Relaxed point defects in KNaCuSi4O10 (P-1)

Each is one defect in a periodic cell, named by the atoms that it adds and removes. Nearby atoms may have rearranged, and its site needn't be the most stable one. Unless it was free, the lattice is the bulk crystal's, which may come from another functional.

One O vacancy (Cu6K6Na6O59Si24, net moment 6 μB), relaxed in r2SCAN:
101
Lattice="-4.8627 3.7007 8.972 -5.3756 3.568 -8.9824 -16.0608 -3.7265 -9.0283" pbc="T T T"
O -19.936 -0.703 -15.941
Si -18.865 0.318 -15.271
O -19.101 0.305 -13.638
O -17.294 -0.649 -11.975
Si -18.805 -0.003 -12.049
O -11.987 1.182 -11.206
O -18.902 1.331 -11.19
O -21.706 1.565 -11.066
O -14.771 1.568 -11.075
Si -16.678 -1.838 -11.016
Na -16.777 1.18 -9.825
Cu -13.343 1.226 -9.792
Na -9.843 1.186 -9.823
Cu -20.282 1.367 -9.765
O -13.65 -1.515 -9.55
O -16.573 -1.351 -9.508
O -18.817 1.1 -8.496
O -11.859 1.069 -8.513
O -14.766 1.28 -8.432
O -21.729 1.471 -8.437
Cu -15.042 -1.437 -8.201
Na -11.603 -1.349 -8.168
Na -18.382 -1.36 -8.072
Si -18.726 1.648 -7.008
Si -11.75 1.663 -7.048
Si -14.702 1.936 -6.993
Si -7.711 1.906 -7.016
O -10.86 3.015 -6.951
Si -21.685 1.925 -6.922
O -17.893 3.032 -6.854
O -8.257 3.448 -6.927
O -15.294 3.461 -6.891
O -13.628 -1.767 -6.842
O -16.384 -1.352 -6.802
O -22.226 3.448 -6.618
Si -9.714 4.074 -6.515
O -13.191 2.034 -6.382
O -6.201 2 -6.396
Si -16.733 4.085 -6.415
O -20.168 1.931 -6.307
O -18.083 0.507 -6.023
O -11.133 0.553 -6.013
O -22.496 0.955 -5.89
O -15.497 1.049 -5.871
O -8.53 1.046 -5.891
Si -16.597 -0.142 -5.801
Si -9.655 -0.131 -5.83
O -9.737 4.235 -4.879
O -16.732 4.207 -4.782
K -12.934 3.967 -4.57
K -20.371 -0.391 -4.513
K -13.338 -0.415 -4.456
K -6.306 -0.351 -4.495
K -19.899 3.906 -4.548
K -5.917 3.888 -4.489
O -16.563 -0.679 -4.27
O -9.626 -0.684 -4.298
Si -9.669 3.696 -3.333
O -10.77 2.501 -3.229
Si -16.644 3.68 -3.242
O -17.742 2.484 -3.132
O -15.158 3.015 -3.076
O -8.187 3.016 -3.125
Si -9.588 -0.535 -2.67
O -20.074 1.555 -2.697
O -13.09 1.556 -2.712
O -6.095 1.583 -2.657
Si -16.553 -0.535 -2.644
O -3.777 2.592 -2.502
O -8.417 0.511 -2.263
O -9.89 4.902 -2.331
O -18.009 0.055 -2.178
O -11.014 0.102 -2.179
O -15.408 0.524 -2.199
Si -11.578 1.642 -2.094
Si -14.542 1.893 -2.05
Si -7.594 1.896 -2.08
O -12.678 5.287 -2.127
Si -18.573 1.593 -2.045
O -4.067 0.097 -1.89
Si -4.771 1.591 -1.634
Cu -11.235 4.937 -0.881
Na -7.706 4.912 -0.844
O -11.522 2.299 -0.656
O -14.462 2.447 -0.569
O -7.55 2.45 -0.587
O -9.731 4.879 0.371
Cu -5.952 2.155 0.525
O -12.637 4.946 0.519
Cu -12.952 2.353 0.705
Na -9.493 2.396 0.783
O -4.474 1.936 1.785
Si -9.628 5.379 1.869
O -11.535 1.985 2
O -14.314 2.381 2.117
O -7.275 2.274 2.242
O -9.022 4.2 2.817
Si -7.575 3.514 3.166
O -7.748 3.136 4.754
Si -7.558 3.215 6.381
O -6.332 4.229 6.728
